Relaxed point defects in SbK2AgS3 (P213)

Each is one defect in a periodic cell, named by the atoms that it adds and removes. Nearby atoms may have rearranged, and its site needn't be the most stable one. Unless it was free, the lattice is the bulk crystal's, which may come from another functional.

Ag in place of one S atom (Ag9K16S23Sb8, charge +3), loosely relaxed in r2SCAN+rVV10:
56
Lattice="9.171 9.171 0 9.171 0 -9.171 0 9.171 -9.171" pbc="T T T"
K 9.701 9.826 -17.97
Sb 15.742 16.465 -16.468
S 14.921 14.229 -16.034
Sb 11.713 11.763 -15.577
Ag 10.05 7.557 -14.851
S 6.98 8.059 -14.165
K 17.475 14.144 -14.204
Ag 13.653 13.786 -13.915
S 11.557 15.052 -13.527
K 13.339 8.685 -13.199
K 13.178 17.906 -13.216
Ag 8.791 9.269 -13.139
S 14.162 11.722 -12.655
K 11.064 12.215 -11.878
Sb 16.401 11.125 -11.823
Sb 7.134 11.278 -11.825
S 10.627 9.129 -11.649
S 8.017 13.463 -11.257
S 8.106 4.162 -11.197
Sb 11.067 6.736 -11.222
Sb 11.129 15.785 -11.224
K 7.331 7.323 -10.87
S 4.243 7.036 -10.493
S 13.313 7.043 -10.407
K 5.086 13.237 -9.76
K 14.372 13.196 -9.772
S 6.659 10.348 -9.641
S 15.843 10.345 -9.59
Ag 4.507 9.12 -9.172
Ag 13.636 9.222 -9.208
Ag 9.266 13.874 -9.114
Ag 9.043 4.707 -9.016
S 11.383 12.606 -8.838
K 9.691 9.892 -8.646
S 11.241 3.54 -8.51
S 8.843 6.904 -7.949
S 8.939 16.043 -7.859
K 3.073 6.235 -7.643
K 11.965 6.551 -7.407
Sb 6.568 7.289 -7.209
S 3.297 9.601 -7.026
S 12.519 9.611 -7.02
S 5.926 4.977 -6.772
Sb 11.783 11.881 -6.557
K 6.436 11.021 -6.461
K 6.194 1.816 -6.405
S 9.53 11.399 -5.805
K 8.584 5.309 -5.085
S 7.06 8.096 -4.985
Ag 4.479 4.694 -4.759
Ag 9.262 9.22 -4.627
S 2.333 5.992 -4.367
S 4.903 2.605 -3.443
K 1.792 2.915 -2.862
S 10.428 8.892 -2.462
K 7.384 7.428 -1.824

Ag in place of one S atom (Ag9K16S23Sb8, charge -1), loosely relaxed in r2SCAN+rVV10:
56
Lattice="9.171 9.171 0 9.171 0 -9.171 0 9.171 -9.171" pbc="T T T"
K 9.749 9.809 -17.778
Sb 15.784 16.452 -16.351
Sb 12.325 11.915 -16.027
S 14.952 14.204 -16.042
Ag 9.89 11.415 -14.945
K 17.764 14.33 -14.352
S 6.872 7.816 -14
Ag 13.819 13.842 -13.833
Ag 8.713 9.491 -13.613
S 11.589 14.949 -13.416
K 13.075 8.677 -13.246
K 13.133 17.792 -13.176
S 14.078 11.665 -12.587
K 10.976 11.984 -11.954
Sb 7.201 11.087 -11.796
Sb 16.336 11.168 -11.829
S 10.3 8.814 -11.609
S 7.955 4.248 -11.351
S 7.997 13.36 -11.331
Sb 11.095 6.565 -11.157
Sb 11.123 15.712 -11.153
K 7.384 7.4 -10.888
S 4.226 6.982 -10.41
S 13.39 7.023 -10.442
K 5.138 13.15 -9.775
K 14.329 13.197 -9.732
S 15.897 10.387 -9.563
S 6.734 10.354 -9.461
Ag 9.168 4.584 -9.168
Ag 9.17 13.788 -9.168
Ag 4.643 9.075 -9.064
Ag 13.791 9.095 -9.107
S 11.33 3.391 -9.032
S 11.342 12.551 -8.824
K 9.718 9.735 -8.625
S 8.879 15.952 -7.951
S 8.822 6.728 -7.932
K 11.966 6.314 -7.443
K 2.836 6.362 -7.418
Sb 6.545 7.183 -7.198
S 3.267 9.451 -7.04
S 12.487 9.482 -7.007
S 5.81 4.905 -6.725
Sb 11.804 11.778 -6.564
K 6.278 1.73 -6.358
K 6.395 10.944 -6.375
S 9.527 11.335 -5.811
K 8.61 5.14 -5.133
S 6.979 7.962 -4.928
Ag 4.538 4.582 -4.593
Ag 9.12 9.207 -4.548
S 2.4 5.805 -4.27
S 4.939 2.409 -3.418
K 1.759 2.837 -2.884
S 10.368 8.826 -2.414
K 7.4 7.381 -1.751

Ag in place of one S atom (Ag9K16S23Sb8, charge +2, atomic moments summing to 0.5 μB), loosely relaxed in r2SCAN+rVV10:
56
Lattice="9.171 9.171 0 9.171 0 -9.171 0 9.171 -9.171" pbc="T T T"
K 9.685 9.857 -17.952
Sb 15.835 16.449 -16.445
S 15.003 14.233 -16
Sb 11.625 11.792 -15.59
Ag 10.499 7.949 -15.022
S 6.863 8.149 -14.164
K 17.653 14.335 -14.24
Ag 13.744 13.831 -13.889
S 11.591 15.043 -13.507
Ag 8.808 9.091 -13.168
K 13.09 17.919 -13.207
K 13.395 8.713 -13.138
S 14.128 11.733 -12.608
K 11.03 12.198 -11.944
Sb 7.09 11.248 -11.766
Sb 16.372 11.185 -11.829
S 10.613 9.107 -11.66
S 8.039 4.241 -11.271
Sb 11.073 6.717 -11.234
S 8.011 13.441 -11.242
Sb 11.097 15.771 -11.23
K 7.264 7.331 -10.841
S 4.187 7.063 -10.463
S 13.308 7.05 -10.397
K 14.37 13.222 -9.787
K 5.08 13.246 -9.727
S 6.589 10.345 -9.57
S 15.848 10.38 -9.584
Ag 13.658 9.247 -9.206
Ag 9.144 4.656 -9.103
Ag 4.427 9.135 -9.075
Ag 9.295 13.927 -9.119
S 11.373 12.526 -8.891
K 9.63 9.848 -8.656
S 11.285 3.438 -8.65
S 8.854 6.85 -7.984
S 9.049 16.046 -7.775
K 3.119 6.116 -7.657
K 11.98 6.45 -7.431
Sb 6.592 7.242 -7.21
S 12.451 9.54 -7.045
S 3.142 9.488 -6.92
S 5.948 4.929 -6.751
Sb 11.769 11.827 -6.596
K 6.156 1.809 -6.402
K 6.318 11.026 -6.41
S 9.496 11.444 -5.842
K 8.629 5.251 -5.105
S 7.079 8.041 -4.98
Ag 4.504 4.714 -4.708
Ag 9.22 9.287 -4.653
S 2.374 6.033 -4.391
S 4.871 2.601 -3.418
K 1.751 2.907 -2.84
S 10.337 8.869 -2.464
K 7.372 7.438 -1.805

Ag in place of one Sb atom (Ag9K16S24Sb7, charge -2), relaxed in r2SCAN+rVV10:
56
Lattice="9.171 9.171 0 9.171 0 -9.171 0 9.171 -9.171" pbc="T T T"
K 9.873 9.867 -17.645
Sb 15.725 16.356 -16.338
Ag 11.646 11.661 -15.857
S 15.006 14.07 -15.918
S 9.366 11.414 -14.822
K 17.795 14.304 -14.311
S 7.005 7.895 -14.063
Ag 13.69 13.727 -13.828
Ag 9.139 9.239 -13.735
S 11.587 15.021 -13.476
K 13.148 8.628 -13.207
K 13.203 17.795 -13.199
S 14.046 11.632 -12.516
K 10.898 11.982 -12.163
Sb 7.247 11.137 -11.819
Sb 16.338 11.185 -11.822
S 10.385 8.825 -11.579
S 7.921 4.267 -11.328
S 7.958 13.43 -11.326
Sb 11.171 15.707 -11.175
Sb 11.139 6.544 -11.095
K 7.434 7.42 -10.91
S 4.266 6.988 -10.441
S 13.441 7.014 -10.409
K 5.153 13.151 -9.734
K 14.322 13.202 -9.71
S 6.731 10.358 -9.552
S 15.928 10.38 -9.555
Ag 9.266 4.559 -9.196
Ag 9.212 13.796 -9.194
Ag 4.565 9.132 -9.111
Ag 13.792 9.13 -9.127
S 11.455 3.51 -8.986
S 11.332 12.508 -8.871
K 9.713 9.723 -8.611
S 8.828 6.73 -7.976
S 8.826 15.937 -7.951
K 11.985 6.185 -7.457
K 2.824 6.412 -7.389
Sb 6.559 7.261 -7.211
S 12.517 9.499 -7.012
S 3.527 9.371 -6.916
S 5.75 4.993 -6.744
Sb 11.799 11.79 -6.588
K 6.406 1.783 -6.358
K 6.19 10.91 -6.381
S 9.533 11.329 -5.804
K 8.616 5.125 -5.207
S 7.045 7.955 -4.915
Ag 4.555 4.569 -4.594
Ag 9.17 9.207 -4.524
S 2.402 5.773 -4.208
S 4.962 2.415 -3.408
K 1.784 2.828 -2.768
S 10.41 8.822 -2.378
K 7.435 7.421 -1.75

Ag in place of one Sb atom (Ag9K16S24Sb7, charge -1, atomic moments summing to 0.7 μB), relaxed in r2SCAN+rVV10:
56
Lattice="9.171 9.171 0 9.171 0 -9.171 0 9.171 -9.171" pbc="T T T"
K 9.752 9.772 -17.748
Sb 15.729 16.362 -16.348
Ag 11.464 11.702 -16.087
S 14.988 14.091 -15.913
S 9.475 11.282 -14.789
K 17.798 14.306 -14.314
S 6.982 7.879 -14.054
Ag 13.768 13.816 -13.759
Ag 9.122 9.136 -13.661
S 11.596 14.999 -13.462
K 13.137 8.675 -13.217
K 13.19 17.797 -13.186
S 14.076 11.657 -12.537
K 10.945 11.974 -12.099
Sb 7.225 11.111 -11.799
Sb 16.343 11.148 -11.816
S 10.405 8.821 -11.534
S 7.976 4.222 -11.328
S 7.995 13.387 -11.336
Sb 11.153 15.704 -11.174
Sb 11.168 6.544 -11.109
K 7.428 7.393 -10.91
S 4.253 6.979 -10.422
S 13.459 7.035 -10.43
K 5.213 13.2 -9.741
K 14.334 13.19 -9.713
S 6.726 10.353 -9.534
S 15.916 10.379 -9.541
Ag 9.221 4.598 -9.178
Ag 9.214 13.781 -9.187
Ag 4.575 9.095 -9.096
Ag 13.774 9.141 -9.125
S 11.476 3.623 -9.046
S 11.35 12.524 -8.856
K 9.715 9.734 -8.594
S 8.801 6.726 -7.965
S 8.829 15.923 -7.951
K 12.017 6.285 -7.433
K 2.819 6.411 -7.395
Sb 6.544 7.225 -7.169
S 3.427 9.517 -6.973
S 12.524 9.508 -6.999
S 5.777 4.952 -6.731
Sb 11.796 11.795 -6.575
K 6.212 10.952 -6.373
K 6.408 1.737 -6.322
S 9.521 11.334 -5.81
K 8.643 5.073 -5.201
S 7.039 7.952 -4.903
Ag 4.55 4.563 -4.588
Ag 9.175 9.216 -4.534
S 2.421 5.817 -4.236
S 4.952 2.422 -3.38
K 1.784 2.839 -2.83
S 10.407 8.823 -2.39
K 7.431 7.391 -1.762

Sb in place of one S atom (Ag8K16S23Sb9, charge -1), loosely relaxed in r2SCAN+rVV10:
56
Lattice="9.171 9.171 0 9.171 0 -9.171 0 9.171 -9.171" pbc="T T T"
K 9.845 9.687 -17.908
Sb 15.804 16.43 -16.345
S 14.993 14.176 -15.978
Sb 12.029 11.785 -15.942
Sb 9.368 11.661 -15.18
K 17.695 14.297 -14.19
S 7.031 7.918 -14.043
Ag 9.126 9.3 -13.879
Ag 13.707 13.68 -13.898
S 11.642 14.999 -13.487
K 13.082 8.678 -13.228
K 13.233 17.76 -13.194
S 14.114 11.68 -12.49
K 10.973 12.041 -12.029
Sb 7.264 11.156 -11.841
Sb 16.382 11.161 -11.763
S 10.308 8.814 -11.656
S 8.035 13.419 -11.281
Sb 11.161 15.685 -11.21
Sb 11.083 6.551 -11.148
S 8.12 4.114 -11.035
K 7.449 7.328 -10.922
S 13.383 7.047 -10.47
S 4.255 6.936 -10.427
K 5.243 13.26 -9.801
K 14.388 13.175 -9.665
S 15.891 10.266 -9.553
S 6.772 10.391 -9.556
Ag 4.721 9.047 -9.176
Ag 13.708 9.116 -9.135
Ag 9.196 13.762 -9.08
S 11.509 3.451 -9.004
S 11.361 12.5 -8.87
K 9.713 9.667 -8.614
Ag 8.898 3.962 -8.422
S 8.79 6.611 -8.017
S 8.909 15.918 -7.883
K 11.956 6.281 -7.5
K 2.835 6.31 -7.407
Sb 6.558 7.194 -7.256
S 3.389 9.397 -7.094
S 12.469 9.47 -7.008
S 5.721 4.977 -6.667
Sb 11.784 11.778 -6.589
K 6.195 1.759 -6.395
K 6.316 10.973 -6.396
S 9.504 11.379 -5.829
K 8.584 5.512 -4.96
S 6.916 8.102 -4.999
Ag 4.529 4.635 -4.491
Ag 9.079 9.269 -4.537
S 2.351 5.805 -4.26
S 4.975 2.435 -3.419
K 1.796 2.819 -2.843
S 10.412 8.793 -2.501
K 7.394 7.417 -1.734

Sb in place of one K atom (Ag8K15S24Sb9, charge +2), loosely relaxed in r2SCAN+rVV10:
56
Lattice="9.171 9.171 0 9.171 0 -9.171 0 9.171 -9.171" pbc="T T T"
K 9.75 9.759 -17.741
Sb 15.719 16.397 -16.322
S 14.943 14.131 -15.92
Sb 11.857 11.847 -15.692
S 9.591 11.366 -14.921
K 17.776 14.33 -14.299
S 7.028 7.93 -14.015
Ag 9.162 9.22 -13.853
Ag 13.73 13.748 -13.753
S 11.566 14.976 -13.417
K 13.322 8.571 -13.211
K 13.214 17.786 -13.192
S 14.105 11.587 -12.545
Sb 7.209 11.177 -12.035
K 10.952 12.012 -11.962
Sb 16.386 11.198 -11.812
S 9.844 8.472 -11.474
S 7.941 4.327 -11.322
Sb 11.153 6.326 -11.129
S 7.963 13.295 -11.142
Sb 11.209 15.716 -11.134
Sb 7.533 7.519 -10.822
S 4.363 7.016 -10.448
S 13.286 7.191 -10.382
S 6.838 9.84 -9.899
K 5.127 13.323 -9.763
K 14.348 13.219 -9.729
S 15.947 10.409 -9.553
Ag 9.243 4.507 -9.185
Ag 4.462 9.117 -9.109
Ag 13.774 9.313 -9.111
Ag 9.215 13.755 -9.011
S 11.372 3.386 -8.803
S 11.38 12.533 -8.835
K 9.771 9.802 -8.553
S 8.466 6.861 -8.498
S 8.808 15.942 -7.927
K 2.78 6.34 -7.443
K 11.998 6.39 -7.4
Sb 6.338 7.238 -7.169
S 12.521 9.525 -6.972
S 3.405 9.562 -6.963
S 5.827 4.928 -6.712
Sb 11.818 11.814 -6.55
K 6.356 1.744 -6.399
K 6.393 10.966 -6.329
S 9.543 11.376 -5.799
K 8.566 5.111 -5.044
S 7.221 7.964 -5.041
Ag 4.531 4.536 -4.616
Ag 9.339 9.233 -4.545
S 2.441 5.865 -4.279
S 4.884 2.451 -3.298
K 1.727 2.79 -2.823
S 10.434 8.811 -2.364
K 7.448 7.436 -1.732

Sb in place of one K atom (Ag8K15S24Sb9, charge +1, atomic moments summing to 0.5 μB), loosely relaxed in r2SCAN+rVV10:
56
Lattice="9.171 9.171 0 9.171 0 -9.171 0 9.171 -9.171" pbc="T T T"
K 9.741 9.756 -17.772
Sb 15.735 16.356 -16.431
S 14.953 14.095 -15.955
Sb 11.851 11.849 -15.773
S 9.596 11.392 -14.942
K 17.745 14.302 -14.312
S 6.991 7.896 -14.123
Ag 9.095 9.229 -13.947
Ag 13.775 13.743 -13.762
S 11.611 14.959 -13.379
K 13.184 8.581 -13.199
K 13.233 17.804 -13.171
S 14.094 11.584 -12.543
Sb 7.215 11.231 -12.019
K 10.94 12.01 -12.002
Sb 16.377 11.169 -11.805
S 9.785 8.505 -11.53
S 7.964 4.272 -11.314
S 7.919 13.394 -11.188
Sb 11.033 6.348 -11.114
Sb 11.216 15.746 -11.121
Sb 7.359 7.725 -10.982
S 4.364 7.041 -10.441
S 13.205 7.175 -10.383
S 6.875 9.959 -9.844
K 5.084 13.321 -9.792
K 14.373 13.247 -9.745
S 15.928 10.402 -9.538
Ag 9.14 4.598 -9.132
Ag 13.78 9.238 -9.096
Ag 9.29 13.774 -9.121
Ag 4.604 9.059 -8.982
S 11.34 3.37 -8.868
S 11.381 12.457 -8.887
K 9.829 9.646 -8.535
S 8.856 15.921 -7.952
S 8.961 6.683 -7.789
K 2.837 6.316 -7.424
K 12.043 6.37 -7.347
Sb 6.66 7.205 -7.222
S 3.35 9.528 -6.964
S 12.585 9.551 -6.929
S 5.8 4.974 -6.733
Sb 11.798 11.821 -6.57
K 6.368 1.804 -6.407
K 6.369 10.922 -6.328
S 9.531 11.329 -5.82
K 8.598 5.174 -5.034
S 7.018 7.994 -4.939
Ag 4.531 4.61 -4.615
Ag 9.193 9.183 -4.564
S 2.379 5.832 -4.256
S 4.9 2.477 -3.348
K 1.719 2.791 -2.85
S 10.412 8.819 -2.409
K 7.408 7.45 -1.749

Sb in place of one Ag atom (Ag7K16S24Sb9, charge +2), loosely relaxed in r2SCAN+rVV10:
56
Lattice="9.171 9.171 0 9.171 0 -9.171 0 9.171 -9.171" pbc="T T T"
K 9.668 9.681 -17.826
Sb 15.656 16.372 -16.333
Sb 11.743 11.748 -15.779
S 14.793 14.037 -15.641
S 9.47 11.272 -15.021
K 17.944 14.323 -14.356
S 6.995 7.907 -14.083
Ag 9.148 9.195 -13.686
S 11.874 14.82 -13.503
K 13.182 8.627 -13.21
Sb 14.326 14.349 -13.182
K 13.159 17.952 -13.175
S 14.01 11.898 -12.696
K 10.824 11.926 -12.002
Sb 16.353 11.198 -11.886
Sb 7.175 11.147 -11.815
S 10.42 8.826 -11.575
S 7.923 4.265 -11.36
S 7.981 13.402 -11.351
Sb 11.138 6.536 -11.167
Sb 11.182 15.643 -11.153
K 7.477 7.467 -10.87
S 4.258 6.976 -10.431
S 13.406 6.976 -10.383
S 15.82 10.36 -9.694
K 5.133 13.17 -9.714
K 14.345 13.16 -9.564
S 6.739 10.393 -9.541
Ag 9.201 4.624 -9.191
Ag 13.666 9.147 -9.19
Ag 9.141 13.659 -9.161
Ag 4.623 9.137 -9.14
S 11.291 3.303 -8.893
S 11.333 12.542 -8.851
K 9.734 9.738 -8.599
S 8.686 15.823 -7.966
S 8.826 6.742 -7.939
K 11.926 6.346 -7.526
K 2.814 6.328 -7.395
Sb 6.55 7.195 -7.202
S 3.314 9.47 -7.048
S 12.547 9.513 -7.012
S 5.793 4.947 -6.691
Sb 11.802 11.795 -6.572
K 6.326 1.794 -6.358
K 6.359 10.835 -6.423
S 9.536 11.32 -5.788
K 8.619 5.118 -5.178
S 7.008 7.978 -4.941
Ag 9.191 9.144 -4.642
Ag 4.625 4.64 -4.524
S 2.46 5.828 -4.261
S 4.912 2.479 -3.35
K 1.779 2.828 -2.85
S 10.389 8.689 -2.479
K 7.353 7.34 -1.827

Sb in place of one Ag atom (Ag7K16S24Sb9, charge +1, atomic moments summing to 0.5 μB), loosely relaxed in r2SCAN+rVV10:
56
Lattice="9.171 9.171 0 9.171 0 -9.171 0 9.171 -9.171" pbc="T T T"
K 9.717 9.722 -17.79
Sb 15.77 16.451 -16.435
S 14.816 14.154 -15.854
Sb 11.772 11.78 -15.747
S 9.496 11.309 -14.998
K 17.851 14.359 -14.33
S 7.007 7.97 -14.154
Ag 9.151 9.2 -13.715
Sb 14.13 14.134 -13.382
S 11.65 14.848 -13.379
K 13.189 8.604 -13.201
K 13.174 17.862 -13.137
S 14.185 11.667 -12.712
K 10.899 11.925 -12.018
Sb 7.18 11.139 -11.817
Sb 16.474 11.053 -11.723
S 10.387 8.818 -11.582
S 7.978 4.177 -11.33
S 7.983 13.392 -11.339
Sb 11.128 6.541 -11.16
Sb 11.045 15.769 -11.087
K 7.386 7.384 -10.942
S 4.148 7.007 -10.359
S 13.394 6.996 -10.381
K 5.148 13.182 -9.745
K 14.371 13.188 -9.665
S 6.73 10.362 -9.555
S 15.851 10.356 -9.491
Ag 9.219 4.594 -9.192
Ag 9.244 13.712 -9.207
Ag 13.69 9.12 -9.11
Ag 4.588 9.155 -9.135
S 11.342 3.327 -8.867
S 11.383 12.486 -8.882
K 9.718 9.726 -8.611
S 8.819 6.729 -7.968
S 8.837 15.864 -7.978
K 11.918 6.332 -7.465
K 2.839 6.326 -7.395
Sb 6.551 7.189 -7.217
S 3.342 9.5 -7.005
S 12.495 9.48 -6.959
S 5.787 4.935 -6.717
Sb 11.798 11.786 -6.582
K 6.36 10.886 -6.434
K 6.323 1.788 -6.323
S 9.51 11.376 -5.831
K 8.594 5.125 -5.17
S 7.014 7.967 -4.956
Ag 9.146 9.216 -4.655
Ag 4.59 4.609 -4.559
S 2.437 5.825 -4.263
S 4.907 2.459 -3.354
K 1.776 2.853 -2.854
S 10.348 8.851 -2.47
K 7.363 7.362 -1.806

One K vacancy (Ag16K31S48Sb16, charge -1), relaxed in r2SCAN+rVV10:
111
Lattice="9.171 -9.171 -9.171 9.171 9.171 -9.171 9.171 -9.171 9.171" pbc="T T T"
K 15.505 1.772 -15.484
K 17.758 -4.026 -14.265
S 16.159 -1.205 -14.135
Ag 18.319 -0.008 -13.752
S 20.776 -3.372 -13.407
K 13.196 -0.555 -13.19
S 14.099 2.436 -12.533
Sb 16.371 1.963 -11.789
S 17.128 -4.94 -11.302
Sb 20.311 -2.609 -11.143
K 16.579 -1.763 -10.944
S 13.404 -2.162 -10.376
K 14.312 -5.155 -9.725
K 14.324 4.015 -9.724
S 15.905 -7.973 -9.519
S 15.913 1.207 -9.518
S 25.045 -7.818 -9.408
Ag 18.369 -4.587 -9.165
Ag 13.77 -0.031 -9.104
S 11.319 -5.819 -8.844
S 20.52 -5.81 -8.828
S 11.345 3.361 -8.829
K 9.676 -8.671 -8.662
K 18.908 -8.605 -8.599
K 9.74 0.566 -8.601
S 8.831 -2.438 -7.967
S 18.021 -2.43 -7.97
S 8.939 6.696 -7.808
K 11.996 -2.832 -7.392
K 21.159 -2.824 -7.396
Sb 15.74 -1.958 -7.248
S 12.53 -8.842 -7.024
S 21.709 -8.826 -6.998
S 12.536 0.333 -6.96
S 14.966 -4.222 -6.745
Sb 11.774 -6.574 -6.577
Sb 11.798 2.622 -6.556
Sb 20.966 -6.553 -6.55
K 15.512 -7.39 -6.348
K 15.518 1.778 -6.332
S 9.509 -7.026 -5.811
S 18.68 -6.962 -5.805
S 9.522 2.18 -5.803
K 8.615 -4.031 -5.151
K 17.784 -13.19 -5.149
K 17.724 -3.938 -5.06
S 16.185 -1.154 -5.015
S 16.192 -10.37 -4.945
S 7.05 -1.207 -4.941
Ag 18.326 -9.106 -4.562
Ag 13.758 -4.586 -4.582
Ag 22.886 -4.582 -4.584
Ag 9.188 0.032 -4.571
Ag 13.751 4.555 -4.581
Ag 18.303 0.029 -4.478
S 20.771 -12.524 -4.244
S 11.594 -3.371 -4.232
S 20.74 -3.354 -4.236
K 13.194 -9.728 -4.03
K 4.084 -0.585 -4.026
K 13.289 -0.616 -3.933
S 14.114 -6.748 -3.374
S 4.938 2.437 -3.377
S 14.111 2.406 -3.361
K 20.11 -15.472 -2.845
K 10.951 -6.344 -2.831
K 20.115 -6.324 -2.828
K 10.949 2.821 -2.823
Sb 16.383 -7.244 -2.608
Sb 7.201 1.966 -2.614
Sb 16.362 1.91 -2.54
S 10.385 -9.509 -2.428
S 19.564 -9.503 -2.422
S 10.385 -0.315 -2.418
S 17.132 -14.131 -2.186
S 17.178 -5.008 -2.162
S 7.965 -4.943 -2.156
Sb 20.308 -11.78 -1.971
Sb 11.098 -2.603 -1.965
Sb 20.253 -2.532 -1.984
K 16.584 -10.943 -1.767
K 7.403 -1.768 -1.761
S 13.407 -11.311 -1.214
S 4.213 -2.199 -1.212
S 13.331 -2.172 -1.157
K 14.318 -14.276 -0.572
K 14.401 -5.07 -0.609
S 15.916 -7.974 -0.327
Ag 18.338 -13.763 -0.03
Ag 13.759 -9.171 0.028
Ag 9.233 -4.576 -0.023
Ag 18.368 -4.506 -0.041
Ag 4.579 -0.042 -0.008
Ag 13.84 -0.047 0.024
S 11.377 -5.813 0.333
K 9.737 -8.605 0.573
S 8.832 -2.432 1.211
K 2.861 -2.845 1.764
K 12.01 -2.828 1.774
Sb 15.805 -1.98 1.906
Sb 15.736 -11.136 1.967
Sb 6.559 -1.967 1.961
S 12.538 -8.826 2.18
S 14.962 -13.395 2.442
S 5.808 -4.236 2.437
S 14.978 -4.229 2.411
Sb 11.79 -6.547 2.622
K 15.522 -7.392 2.816
S 9.52 -6.998 3.37
Ag 13.752 -4.585 4.56
S 10.551 -9.392 6.71
